Relaxed structures from a DFT study of Ta on Hf's site in HfZrO4 (P21)

They can include metastable forms and reference structures, such as a clean host or a free molecule. Learned potentials proposed many of the starting structures, and made any amorphous part.

A periodic cell (Hf15O64TaZr16, charge -3, atomic moments summing to 1.5 μB), relaxed in r2SCAN:
96
Lattice="-0.0046 0 10.5321 10.0993 0 5.2652 -0.0023 10.1551 5.266" pbc="T T T"
O 2.114 0.688 1.822
Zr 1.161 2.522 2.392
Zr 3.834 0.044 2.733
O 2.89 3.226 3.296
O 5.201 1.301 3.803
O 0.203 1.279 3.892
O 0.196 6.34 3.882
O 0.176 3.816 4.08
O 2.839 0.743 4.523
O 7.841 0.75 4.56
O 2.9 5.661 4.63
Hf 3.853 2.567 5.067
Hf 1.154 0.035 5.426
Hf 6.16 0.039 5.446
Hf 1.171 5.058 5.479
O 2.112 8.007 5.933
O 2.171 3.23 5.969
O 7.245 3.291 5.977
O 4.909 1.389 6.372
O 4.873 6.402 6.487
O 9.689 1.385 6.627
O 4.86 3.875 6.673
O 2.138 0.694 7.141
O 7.13 0.656 7.228
O 2.11 5.742 7.237
O 7.214 5.815 7.198
Zr 6.19 2.525 7.714
Zr 1.143 7.625 7.734
Zr 6.242 7.668 7.729
Zr 1.255 2.495 7.819
Zr 8.933 0.035 8.021
Zr 8.915 5.081 8.076
Zr 3.878 5.185 8.057
O 7.929 3.251 8.599
O 2.908 3.436 8.581
O 2.886 8.341 8.562
O 7.961 8.332 8.61
O 0.068 1.279 9.091
O 0.172 6.347 9.137
O 5.177 1.29 9.173
O 5.256 6.417 9.154
O 5.279 3.88 9.31
O 0.179 8.907 9.307
O 5.235 8.936 9.3
O 0.191 3.8 9.359
O 2.62 1.234 9.651
O 7.889 0.756 9.818
O 7.911 5.832 9.84
O 2.859 5.885 9.856
Hf 3.894 2.675 10.332
Hf 8.929 2.546 10.363
Hf 3.877 7.692 10.369
Hf 8.954 7.654 10.375
Hf 6.186 0.052 10.678
Hf 1.169 5.103 10.694
Hf 6.234 5.132 10.716
O 7.251 3.307 11.226
O 2.222 3.37 11.244
O 2.154 8.36 11.193
O 7.234 8.354 11.212
O 4.802 1.336 11.699
O 9.877 1.284 11.729
O 4.847 6.4 11.731
O 9.852 6.337 11.752
O 4.877 3.882 11.941
O 4.82 8.946 11.902
O 9.936 8.904 11.88
O 9.933 3.794 11.979
O 7.173 0.739 12.436
O 2.091 5.739 12.461
O 7.193 5.79 12.47
Zr 6.205 2.584 13.002
Zr 1.158 7.612 12.968
Zr 6.194 7.681 12.975
Zr 8.894 0.03 13.317
Zr 8.905 5.073 13.336
Zr 3.825 5.144 13.352
Zr 3.657 10.02 13.603
O 3.06 7.886 13.689
O 7.961 8.284 13.836
O 7.905 3.268 13.878
O 5.275 6.346 14.418
O 0.222 8.86 14.545
O 5.237 3.829 14.595
O 5.333 8.881 14.555
O 7.914 5.807 15.125
Hf 8.926 2.506 15.642
Hf 3.882 7.638 15.589
Hf 8.906 7.644 15.606
Ta 1.589 9.892 15.76
Hf 6.211 5.092 15.975
O 7.254 8.389 16.49
O 9.892 6.391 17
O 9.926 3.865 17.19
O 4.892 8.918 17.187
O 9.89 8.918 17.168

A periodic cell (Hf15O64TaZr16, charge +1), relaxed in HSE06:
96
Lattice="-0.0046 0 10.5321 10.0993 0 5.2652 -0.0023 10.1551 5.266" pbc="T T T"
O 2.124 0.663 1.882
Zr 1.186 2.548 2.476
O 2.876 3.254 3.336
O 0.16 1.274 3.836
O 5.227 1.272 3.849
O 0.176 6.372 3.85
O 0.191 3.818 4.053
O 2.84 0.744 4.533
O 2.851 5.827 4.55
O 7.919 0.743 4.553
Hf 3.873 2.54 5.096
Hf 6.231 0.006 5.43
Hf 1.174 5.085 5.435
O 2.162 8.447 5.932
O 2.195 3.287 5.982
O 7.238 3.276 5.979
O 9.967 1.234 6.411
O 4.862 1.268 6.466
O 4.867 6.355 6.47
O 4.87 3.811 6.683
O 2.177 0.728 7.191
O 7.233 0.736 7.185
O 2.184 5.839 7.17
O 7.229 5.809 7.186
Zr 6.225 2.543 7.739
Zr 1.186 2.551 7.729
Zr 1.177 7.626 7.749
Zr 6.243 7.623 7.732
Zr 3.864 5.087 8.057
Zr 8.915 5.085 8.062
Zr 3.87 10.153 8.068
O 2.87 3.252 8.62
O 7.917 3.269 8.613
O 2.876 8.335 8.593
O 7.953 8.346 8.611
O 5.164 1.268 9.119
O 0.179 6.352 9.112
O 5.227 6.351 9.11
O 0.222 1.244 9.159
O 0.179 3.805 9.319
O 5.232 3.813 9.326
O 0.178 8.889 9.339
O 5.233 8.895 9.318
O 7.886 0.747 9.82
O 2.855 5.809 9.818
O 7.911 5.823 9.824
O 2.749 0.684 9.871
Hf 8.915 2.546 10.36
Hf 3.875 2.562 10.371
Hf 3.872 7.609 10.355
Hf 8.916 7.618 10.369
Ta 1.172 0.014 10.715
Hf 1.175 5.066 10.695
Hf 6.229 5.082 10.697
Hf 1.171 10.153 10.706
O 2.183 3.263 11.246
O 7.233 3.276 11.244
O 2.198 8.36 11.235
O 7.247 8.365 11.246
O 4.831 1.268 11.74
O 9.906 1.276 11.749
O 4.861 6.354 11.738
O 9.914 6.37 11.742
O 4.859 3.81 11.936
O 9.919 3.82 11.941
O 4.874 8.893 11.946
O 9.952 8.924 11.94
O 2.17 5.793 12.448
O 7.212 0.72 12.46
O 7.219 5.801 12.455
Zr 6.227 2.545 13
Zr 1.198 7.606 12.993
Zr 6.232 7.617 13.001
Zr 8.908 0.011 13.332
Zr 3.865 5.087 13.33
Zr 8.912 5.085 13.327
Zr 3.86 10.14 13.303
Zr 8.896 10.151 13.347
O 7.926 3.252 13.874
O 2.886 8.324 13.859
O 7.931 8.338 13.873
O 5.22 6.357 14.386
O 5.229 3.815 14.587
O 5.229 8.891 14.591
O 0.226 8.938 14.663
O 7.906 5.812 15.087
Hf 8.907 2.549 15.622
Hf 3.869 7.619 15.627
Hf 8.919 7.608 15.641
Hf 6.223 5.078 15.968
Hf 6.214 10.154 15.973
O 7.24 8.361 16.508
O 9.915 6.339 17.001
O 9.91 3.788 17.216
O 4.862 8.885 17.211
O 9.932 8.885 17.242

A periodic cell (Hf15O64TaZr16, net moment 1 μB), relaxed in HSE06:
96
Lattice="-0.0046 0 10.5321 10.0993 0 5.2652 -0.0023 10.1551 5.266" pbc="T T T"
O 2.124 0.688 1.917
Zr 1.18 2.531 2.451
O 2.87 3.254 3.338
O 5.222 1.27 3.847
O 0.176 6.361 3.847
O 0.172 1.279 3.861
O 0.184 3.817 4.055
O 2.849 0.738 4.542
O 7.902 0.746 4.554
O 2.856 5.816 4.553
Hf 3.865 2.536 5.093
Hf 1.169 0.006 5.436
Hf 6.224 0.004 5.436
Hf 1.174 5.081 5.431
O 2.191 3.284 5.977
O 7.244 3.275 5.979
O 2.206 8.404 5.974
O 9.88 1.248 6.496
O 4.854 1.274 6.469
O 4.868 6.351 6.469
O 4.872 3.813 6.683
O 2.168 0.727 7.181
O 7.204 0.717 7.197
O 2.183 5.824 7.175
O 7.227 5.803 7.186
Zr 1.18 2.545 7.74
Zr 6.225 2.537 7.735
Zr 1.188 7.629 7.729
Zr 6.243 7.62 7.732
Zr 8.908 0.01 8.07
Zr 3.866 5.087 8.061
Zr 8.918 5.083 8.063
Zr 3.862 10.152 8.061
O 2.868 3.268 8.61
O 7.919 3.265 8.609
O 2.88 8.332 8.608
O 7.938 8.346 8.609
O 0.196 1.273 9.138
O 5.199 1.269 9.121
O 0.18 6.356 9.111
O 5.229 6.351 9.112
O 0.184 3.816 9.326
O 5.23 3.809 9.328
O 0.184 8.893 9.32
O 5.232 8.892 9.321
O 2.8 0.71 9.817
O 7.895 0.745 9.821
O 2.857 5.82 9.817
O 7.91 5.823 9.822
Hf 3.864 2.538 10.358
Hf 8.922 2.543 10.361
Hf 3.87 7.617 10.365
Hf 8.933 7.631 10.359
Ta 1.165 -0.001 10.728
Hf 6.218 0 10.703
Hf 1.18 5.082 10.7
Hf 6.231 5.077 10.7
O 7.24 3.275 11.243
O 2.191 8.364 11.237
O 7.247 8.357 11.24
O 2.21 3.305 11.251
O 4.834 1.266 11.74
O 9.901 1.279 11.75
O 4.863 6.348 11.734
O 9.911 6.361 11.737
O 4.872 3.806 11.945
O 9.923 3.819 11.947
O 4.871 8.892 11.947
O 9.941 8.91 11.932
O 7.213 0.717 12.457
O 2.171 5.811 12.452
O 7.221 5.798 12.454
Zr 6.232 2.54 13.002
Zr 1.182 7.627 12.999
Zr 6.229 7.619 12.999
Zr 8.92 0.012 13.342
Zr 3.857 5.077 13.325
Zr 8.915 5.087 13.33
Zr 3.845 10.15 13.336
O 7.924 3.259 13.877
O 2.887 8.321 13.861
O 7.928 8.334 13.868
O 5.224 6.344 14.377
O 5.228 3.808 14.591
O 0.215 8.916 14.594
O 5.236 8.884 14.593
O 7.908 5.815 15.088
Hf 8.922 2.535 15.629
Hf 3.864 7.617 15.626
Hf 8.922 7.617 15.628
Hf 6.223 5.076 15.964
O 7.241 8.356 16.505
O 9.909 6.349 17.002
O 9.921 3.802 17.206
O 4.875 8.886 17.218
O 9.918 8.894 17.213

A periodic cell (Hf15O64TaZr16, charge -1, net moment 2 μB), relaxed in HSE06:
96
Lattice="-0.0046 0 10.5321 10.0993 0 5.2652 -0.0023 10.1551 5.266" pbc="T T T"
O 2.205 0.772 1.932
Zr 1.198 2.52 2.43
Zr 3.867 0.012 2.788
O 2.868 3.281 3.358
O 0.173 6.342 3.843
O 0.193 1.276 3.872
O 5.225 1.278 3.851
O 0.181 3.811 4.059
O 2.861 0.746 4.56
O 7.889 0.747 4.556
O 2.854 5.821 4.559
Hf 3.87 2.542 5.098
Hf 1.172 0.011 5.429
Hf 1.177 5.068 5.431
O 2.194 3.279 5.984
O 7.25 3.276 5.979
O 2.193 8.384 5.984
O 4.853 1.28 6.476
O 9.827 1.256 6.546
O 4.864 6.351 6.468
O 4.875 3.815 6.686
O 2.16 0.72 7.182
O 7.194 0.699 7.201
O 2.179 5.818 7.179
O 7.223 5.798 7.191
Zr 6.231 2.532 7.732
Zr 1.178 7.641 7.706
Zr 6.234 7.622 7.73
Zr 1.177 2.537 7.754
Zr 3.842 0.01 8.092
Zr 8.928 0.004 8.06
Zr 3.862 5.085 8.064
Zr 8.918 5.074 8.064
O 2.871 3.274 8.608
O 7.925 3.251 8.607
O 7.92 8.346 8.609
O 2.866 8.355 8.61
O 0.162 1.285 9.126
O 5.239 1.269 9.123
O 0.174 6.363 9.107
O 5.225 6.352 9.11
O 0.194 3.822 9.331
O 5.231 3.806 9.332
O 0.184 8.897 9.302
O 5.231 8.892 9.317
O 2.862 0.743 9.809
O 7.913 0.735 9.82
O 2.853 5.836 9.812
O 7.905 5.807 9.819
Hf 3.854 2.515 10.362
Hf 8.931 2.536 10.361
Hf 3.866 7.628 10.359
Hf 8.934 7.628 10.351
Hf 6.233 -0.001 10.699
Hf 1.18 5.098 10.703
Hf 6.227 5.073 10.703
Hf 6.216 10.153 10.709
O 7.251 3.275 11.242
O 7.215 8.335 11.222
O 2.181 8.363 11.234
O 2.237 3.353 11.256
O 4.879 1.275 11.739
O 9.908 1.277 11.75
O 4.857 6.348 11.727
O 9.912 6.33 11.726
O 9.847 8.839 11.91
O 4.856 8.892 11.943
O 4.89 3.81 11.963
O 9.926 3.806 11.954
O 7.228 0.714 12.454
O 2.172 5.822 12.456
O 7.221 5.796 12.457
Zr 6.244 2.538 13.005
Zr 1.167 7.639 12.999
Zr 6.221 7.624 12.989
Zr 3.855 5.077 13.326
Zr 8.918 5.085 13.33
Zr 8.929 0.006 13.351
O 7.929 3.264 13.881
O 2.887 8.323 13.865
O 7.913 8.327 13.871
O 5.221 6.346 14.375
O 0.207 8.873 14.54
O 5.236 3.81 14.598
O 5.234 8.884 14.593
O 7.908 5.811 15.091
Hf 8.938 2.526 15.636
Hf 3.859 7.62 15.626
Hf 8.919 7.622 15.616
Hf 6.225 5.077 15.966
Ta 1.137 10.148 16.022
O 7.232 8.343 16.502
O 9.901 6.355 17.002
O 9.931 3.811 17.2
O 4.867 8.891 17.211
O 9.903 8.898 17.186

A periodic cell (Hf15O64TaZr16, charge -2, net moment 1 μB), relaxed in HSE06:
96
Lattice="-0.0046 0 10.5321 10.0993 0 5.2652 -0.0023 10.1551 5.266" pbc="T T T"
Zr 1.161 2.654 2.458
O 2.843 3.317 3.391
O 0.204 1.319 3.834
O 5.215 1.263 3.864
O 0.186 6.383 3.892
O 0.167 3.861 4.088
O 2.825 0.702 4.503
O 7.898 0.732 4.586
O 2.899 5.754 4.588
Hf 3.869 2.508 5.082
Hf 1.168 0.012 5.439
Hf 1.197 5.1 5.486
O 2.096 8.033 5.849
O 2.183 3.244 5.972
O 7.235 3.243 5.995
O 4.847 1.245 6.476
O 10.027 1.243 6.502
O 4.867 6.308 6.5
O 4.871 3.775 6.734
O 2.165 0.704 7.199
O 7.24 0.717 7.195
O 7.212 5.787 7.221
O 2.16 5.69 7.257
Zr 1.17 2.556 7.743
Zr 1.196 7.673 7.734
Zr 6.219 2.508 7.771
Zr 6.214 7.614 7.764
Zr 3.674 10.035 7.983
Zr 8.964 0.021 8.061
Zr 3.858 5.026 8.131
Zr 8.9 5.117 8.112
O 7.902 3.276 8.63
O 2.966 8.17 8.613
O 7.945 8.313 8.625
O 2.871 3.172 8.659
O 0.052 1.403 9.007
O 5.194 1.235 9.113
O 5.248 6.305 9.147
O 0.16 6.403 9.168
O 5.249 8.864 9.318
O 5.191 3.755 9.414
O 0.181 3.87 9.353
O 0.153 8.924 9.36
O 7.914 0.755 9.811
O 2.833 0.593 9.873
O 2.863 5.804 9.866
O 7.906 5.797 9.86
Hf 8.928 2.557 10.374
Hf 3.892 7.591 10.391
Hf 8.961 7.652 10.37
Hf 3.763 2.438 10.487
Hf 6.225 5.028 10.729
Hf 1.147 5.165 10.723
Hf 6.202 10.147 10.689
O 2.177 3.464 11.242
O 7.222 8.331 11.24
O 2.186 8.353 11.234
O 7.255 3.262 11.271
O 4.963 1.231 11.708
O 9.923 1.279 11.696
O 4.865 6.313 11.758
O 9.899 6.344 11.78
O 9.837 8.859 11.906
O 4.864 3.755 12.019
O 9.907 3.817 11.968
O 4.868 8.874 11.95
O 2.451 1.224 12.26
O 7.267 0.701 12.467
O 2.148 5.842 12.506
O 7.217 5.785 12.487
Zr 6.228 2.483 13.041
Zr 6.25 7.616 12.999
Zr 1.176 7.672 13.057
Zr 3.849 5.07 13.345
Zr 3.847 10.135 13.35
Zr 8.958 0.012 13.368
Zr 8.924 5.1 13.364
O 7.899 3.289 13.921
O 2.936 8.279 13.851
O 7.924 8.343 13.89
O 5.238 6.33 14.396
O 5.215 3.798 14.636
O 5.27 8.866 14.582
O 0.243 8.954 14.633
O 7.897 5.826 15.128
Hf 8.944 2.516 15.626
Hf 3.919 7.559 15.614
Hf 8.912 7.633 15.653
Hf 6.233 5.034 16
Hf 6.248 10.139 15.965
Ta 1.404 9.979 16.392
O 7.23 8.34 16.539
O 9.877 6.394 17.069
O 9.869 3.84 17.218
O 4.841 8.836 17.18
O 9.922 8.91 17.231

A periodic cell (Hf15O64TaZr16, charge -3), relaxed in HSE06:
96
Lattice="-0.0046 0 10.5321 10.0993 0 5.2652 -0.0023 10.1551 5.266" pbc="T T T"
O 2.176 0.645 1.684
Zr 1.172 2.507 2.387
Zr 3.834 0.045 2.73
O 2.865 3.24 3.288
O 5.19 1.295 3.766
O 0.205 1.272 3.862
O 0.202 6.341 3.9
O 0.169 3.811 4.077
O 2.822 0.753 4.452
O 7.859 0.752 4.545
O 2.918 5.665 4.65
Hf 3.837 2.565 5.063
Hf 1.156 0.043 5.447
Hf 6.173 0.033 5.437
Hf 1.166 5.066 5.48
O 2.062 8.094 5.88
O 2.171 3.278 5.974
O 7.26 3.292 5.986
O 4.964 1.412 6.328
O 4.88 6.404 6.511
O 9.764 1.359 6.591
O 4.871 3.877 6.705
O 2.231 0.834 7.049
O 7.175 0.679 7.214
O 2.142 5.81 7.228
O 7.237 5.837 7.206
Zr 6.185 2.511 7.723
Zr 1.124 7.629 7.744
Zr 6.232 7.666 7.727
Zr 1.265 2.497 7.796
Zr 8.941 0.025 8.016
Zr 8.93 5.09 8.079
Zr 3.875 5.182 8.068
O 7.909 3.268 8.598
O 2.866 3.464 8.596
O 7.913 8.345 8.625
O 2.861 8.352 8.553
O 0.12 1.22 9.078
O 5.149 1.286 9.139
O 0.175 6.351 9.134
O 5.252 6.414 9.15
O 5.253 3.87 9.318
O 0.177 8.9 9.318
O 5.213 8.937 9.29
O 0.165 3.789 9.37
O 2.602 1.194 9.601
O 7.895 0.762 9.805
O 7.917 5.811 9.841
O 2.863 5.894 9.865
Hf 3.873 2.648 10.322
Hf 8.915 2.55 10.357
Hf 8.905 7.619 10.412
Hf 3.874 7.694 10.379
Hf 6.183 0.057 10.659
Hf 1.166 5.106 10.713
Hf 6.223 5.121 10.724
O 2.188 3.33 11.237
O 7.233 3.3 11.234
O 7.206 8.348 11.237
O 2.186 8.414 11.253
O 4.819 1.335 11.692
O 9.883 1.29 11.733
O 4.863 6.402 11.744
O 9.863 6.333 11.783
O 9.908 8.882 11.925
O 4.834 8.956 11.911
O 9.938 3.803 11.994
O 4.861 3.886 11.96
O 7.191 0.753 12.431
O 2.102 5.734 12.47
O 7.213 5.8 12.475
Zr 6.195 2.586 12.998
Zr 6.181 7.677 12.999
Zr 1.21 7.659 13.057
Zr 8.879 0.017 13.312
Zr 8.901 5.063 13.355
Zr 3.823 5.18 13.366
O 3.191 7.739 13.648
Zr 3.561 9.907 13.582
O 7.888 3.268 13.874
O 7.936 8.304 13.855
O 5.311 6.335 14.444
O 5.221 3.821 14.601
O 0.128 8.832 14.601
O 5.316 8.882 14.557
O 7.937 5.798 15.133
Hf 8.921 2.494 15.647
Hf 3.884 7.633 15.598
Hf 8.908 7.641 15.631
Ta 1.542 9.864 15.624
Hf 6.222 5.084 15.99
O 7.244 8.396 16.508
O 9.906 6.404 17.029
O 9.94 3.859 17.231
O 4.878 8.932 17.195
O 9.907 8.936 17.198

A periodic cell (Hf15O64TaZr16, charge +1), relaxed in DD-RSH-CAM:
96
Lattice="-0.0046 0 10.5321 10.0993 0 5.2652 -0.0023 10.1551 5.266" pbc="T T T"
O 2.145 0.686 1.871
Zr 1.19 2.533 2.478
O 2.851 3.279 3.353
O 0.138 1.267 3.811
O 5.208 1.263 3.826
O 0.157 6.365 3.825
O 0.171 3.811 4.075
O 2.819 0.765 4.516
O 7.896 0.764 4.535
O 2.831 5.846 4.531
Hf 3.867 2.525 5.097
Hf 1.178 5.074 5.433
O 2.182 8.47 5.946
O 2.215 3.31 6
O 7.258 3.297 5.996
O 9.988 1.229 6.385
O 4.883 1.262 6.444
O 4.886 6.346 6.449
O 4.888 3.802 6.707
O 2.205 0.754 7.174
O 7.258 0.762 7.168
O 7.253 5.834 7.169
O 2.21 5.867 7.154
Zr 1.187 2.536 7.731
Zr 6.229 2.53 7.741
Zr 1.177 7.615 7.75
Zr 6.246 7.607 7.735
Zr 3.861 5.072 8.053
Zr 8.912 5.072 8.06
Zr 3.864 10.138 8.064
O 2.846 3.275 8.636
O 7.892 3.296 8.63
O 2.852 8.357 8.609
O 7.931 8.37 8.628
O 0.203 1.24 9.128
O 5.141 1.262 9.094
O 0.162 6.344 9.089
O 5.21 6.342 9.086
O 0.16 3.801 9.338
O 5.213 3.805 9.347
O 5.215 8.886 9.339
O 0.157 8.881 9.366
O 7.862 0.768 9.802
O 2.835 5.828 9.798
O 7.891 5.846 9.807
O 2.728 0.706 9.857
Hf 3.873 2.549 10.375
Hf 8.909 2.532 10.36
Hf 3.868 7.593 10.355
Hf 8.916 7.608 10.372
Ta 1.172 0.001 10.713
Hf 1.182 5.05 10.694
Hf 6.235 5.065 10.696
Hf 1.178 10.138 10.707
Hf 6.236 10.146 10.695
O 2.203 3.282 11.264
O 7.254 3.296 11.263
O 2.219 8.379 11.251
O 7.268 8.383 11.265
O 4.85 1.259 11.72
O 9.925 1.268 11.724
O 4.882 6.345 11.715
O 9.932 6.362 11.722
O 4.876 3.8 11.96
O 9.937 3.814 11.964
O 4.894 8.884 11.967
O 9.968 8.918 11.972
O 7.237 0.744 12.444
O 2.195 5.816 12.428
O 7.242 5.825 12.437
Zr 6.231 2.531 13.003
Zr 1.207 7.589 12.997
Zr 6.235 7.603 13.004
Zr 8.909 -0.001 13.332
Zr 3.862 5.073 13.327
Zr 8.908 5.072 13.324
Zr 3.858 10.12 13.297
Zr 8.889 10.133 13.345
O 7.902 3.278 13.891
O 2.868 8.345 13.873
O 7.904 8.36 13.895
O 5.202 6.348 14.362
O 5.21 3.807 14.608
O 5.211 8.883 14.614
O 0.208 8.934 14.69
O 7.886 5.832 15.069
Hf 8.903 2.533 15.621
Hf 3.863 7.605 15.626
Hf 8.912 7.59 15.643
Hf 6.227 5.064 15.967
Hf 6.217 10.138 15.974
O 7.261 8.381 16.529
O 9.935 6.329 16.979
O 9.926 3.777 17.239
O 4.879 8.874 17.236
O 9.952 8.875 17.269

A periodic cell (Hf15O64TaZr16, net moment 1 μB), relaxed in DD-RSH-CAM:
96
Lattice="-0.0046 0 10.5321 10.0993 0 5.2652 -0.0023 10.1551 5.266" pbc="T T T"
O 2.147 0.715 1.902
Zr 1.182 2.519 2.459
O 2.846 3.279 3.356
O 0.153 1.271 3.839
O 5.203 1.262 3.823
O 0.159 6.354 3.824
O 0.162 3.812 4.08
O 2.829 0.758 4.525
O 7.883 0.766 4.537
O 2.836 5.835 4.536
Hf 3.86 2.521 5.094
Hf 1.18 5.067 5.431
O 2.211 3.305 5.995
O 7.263 3.296 5.996
O 2.226 8.423 5.991
O 4.875 1.267 6.447
O 4.887 6.343 6.448
O 9.9 1.242 6.478
O 4.89 3.805 6.707
O 7.228 0.741 7.179
O 2.193 0.751 7.163
O 2.207 5.848 7.16
O 7.251 5.827 7.169
Zr 1.183 2.53 7.743
Zr 6.229 2.523 7.737
Zr 1.191 7.616 7.729
Zr 6.246 7.605 7.734
Zr 3.863 5.072 8.059
Zr 8.915 5.069 8.062
Zr 3.857 10.138 8.057
O 2.845 3.291 8.627
O 7.895 3.29 8.627
O 2.856 8.357 8.625
O 7.914 8.371 8.625
O 0.175 1.268 9.113
O 5.182 1.261 9.096
O 0.162 6.349 9.087
O 5.211 6.343 9.088
O 0.165 3.809 9.347
O 0.164 8.886 9.342
O 5.212 8.884 9.343
O 5.209 3.8 9.35
O 2.785 0.726 9.799
O 7.876 0.763 9.802
O 2.837 5.838 9.8
O 7.891 5.845 9.806
Hf 3.857 2.519 10.358
Hf 8.916 2.528 10.363
Hf 3.865 7.602 10.366
Hf 8.93 7.619 10.359
Hf 1.184 5.066 10.699
Hf 6.235 5.062 10.699
Hf 1.172 10.147 10.701
Hf 6.227 10.144 10.7
O 2.226 3.317 11.268
O 7.259 3.295 11.261
O 2.211 8.384 11.254
O 7.267 8.377 11.257
O 4.854 1.257 11.719
O 9.921 1.271 11.728
O 4.882 6.34 11.712
O 9.93 6.353 11.715
O 4.888 3.797 11.968
O 9.941 3.811 11.971
O 4.889 8.883 11.97
O 9.961 8.904 11.956
O 7.237 0.742 12.44
O 2.195 5.833 12.434
O 7.245 5.822 12.437
Zr 6.235 2.526 13.005
Zr 1.185 7.612 13.001
Zr 6.233 7.604 13.001
Zr 3.853 5.063 13.323
Zr 8.912 5.072 13.329
Zr 3.842 10.135 13.333
Zr 8.904 10.153 13.331
O 7.899 3.284 13.895
O 2.864 8.343 13.877
O 7.905 8.36 13.885
O 5.205 6.337 14.354
O 5.209 3.8 14.613
O 0.196 8.909 14.613
O 5.217 8.876 14.614
O 7.888 5.835 15.07
Hf 8.918 2.52 15.632
Hf 3.857 7.604 15.628
Hf 8.917 7.603 15.629
Hf 6.228 5.062 15.962
Ta 1.168 10.144 15.99
Hf 6.22 10.14 15.968
O 7.261 8.376 16.522
O 9.928 6.34 16.98
O 9.938 3.795 17.231
O 4.894 8.879 17.242
O 9.936 8.886 17.237
Zr 8.916 10.154 18.605

A periodic cell (Hf15O64TaZr16, charge -1, net moment 2 μB), relaxed in DD-RSH-CAM:
96
Lattice="-0.0046 0 10.5321 10.0993 0 5.2652 -0.0023 10.1551 5.266" pbc="T T T"
O 2.237 0.807 1.913
Zr 1.201 2.516 2.444
O 2.845 3.303 3.376
O 0.18 1.269 3.849
O 5.209 1.268 3.825
O 0.158 6.336 3.819
O 0.157 3.808 4.086
O 2.844 0.76 4.545
O 7.873 0.762 4.541
O 2.836 5.835 4.545
Hf 3.865 2.526 5.098
Hf 1.183 5.053 5.433
O 2.215 3.298 6
O 7.267 3.293 5.995
O 2.214 8.382 6.01
O 4.884 6.344 6.446
O 4.874 1.273 6.453
O 9.849 1.26 6.536
O 4.891 3.807 6.711
O 2.182 0.745 7.168
O 7.216 0.723 7.184
O 2.201 5.834 7.17
O 7.245 5.822 7.176
Zr 6.235 2.521 7.736
Zr 1.183 7.62 7.713
Zr 6.236 7.609 7.735
Zr 1.18 2.525 7.753
Zr 3.86 5.07 8.065
Zr 8.912 5.063 8.063
Zr 3.864 10.153 8.052
O 2.846 3.296 8.626
O 7.904 3.276 8.623
O 2.843 8.379 8.625
O 7.895 8.368 8.625
O 0.129 1.289 9.096
O 5.228 1.261 9.096
O 5.207 6.344 9.087
O 0.154 6.353 9.085
O 0.166 8.894 9.316
O 5.212 8.883 9.342
O 0.174 3.815 9.355
O 5.211 3.799 9.354
O 2.865 0.764 9.778
O 7.898 0.753 9.803
O 7.885 5.827 9.803
O 2.833 5.851 9.8
Hf 3.85 2.5 10.363
Hf 8.925 2.523 10.365
Hf 3.86 7.613 10.362
Hf 8.93 7.615 10.354
Hf 1.184 5.083 10.705
Hf 6.231 5.058 10.702
Hf 6.221 10.136 10.706
Hf 1.176 10.153 10.692
O 2.198 8.381 11.249
O 7.237 8.356 11.24
O 7.27 3.294 11.259
O 2.249 3.359 11.274
O 4.898 1.267 11.714
O 9.928 1.269 11.725
O 4.877 6.341 11.706
O 9.932 6.324 11.705
O 9.867 8.83 11.933
O 4.908 3.805 11.992
O 9.942 3.798 11.981
O 4.876 8.88 11.965
O 7.25 0.74 12.435
O 2.193 5.844 12.442
O 7.243 5.82 12.442
Zr 6.246 2.526 13.008
Zr 1.169 7.629 13
Zr 6.226 7.611 12.994
Zr 3.85 5.064 13.321
Zr 8.912 5.071 13.326
Zr 8.922 10.153 13.318
Zr 3.838 10.149 13.351
O 7.903 3.29 13.896
O 2.863 8.343 13.882
O 7.89 8.355 13.886
O 5.204 6.337 14.352
O 0.177 8.859 14.548
O 5.215 3.803 14.623
O 5.215 8.878 14.615
O 7.888 5.832 15.075
Hf 8.928 2.514 15.639
Hf 3.854 7.605 15.627
Hf 8.914 7.611 15.614
Hf 6.231 5.061 15.965
Ta 1.148 10.133 16.007
Hf 6.236 10.14 15.961
O 7.251 8.361 16.517
O 9.92 6.351 16.981
O 9.947 3.805 17.225
O 4.885 8.883 17.236
O 9.917 8.891 17.203
Zr 8.92 10.147 18.607
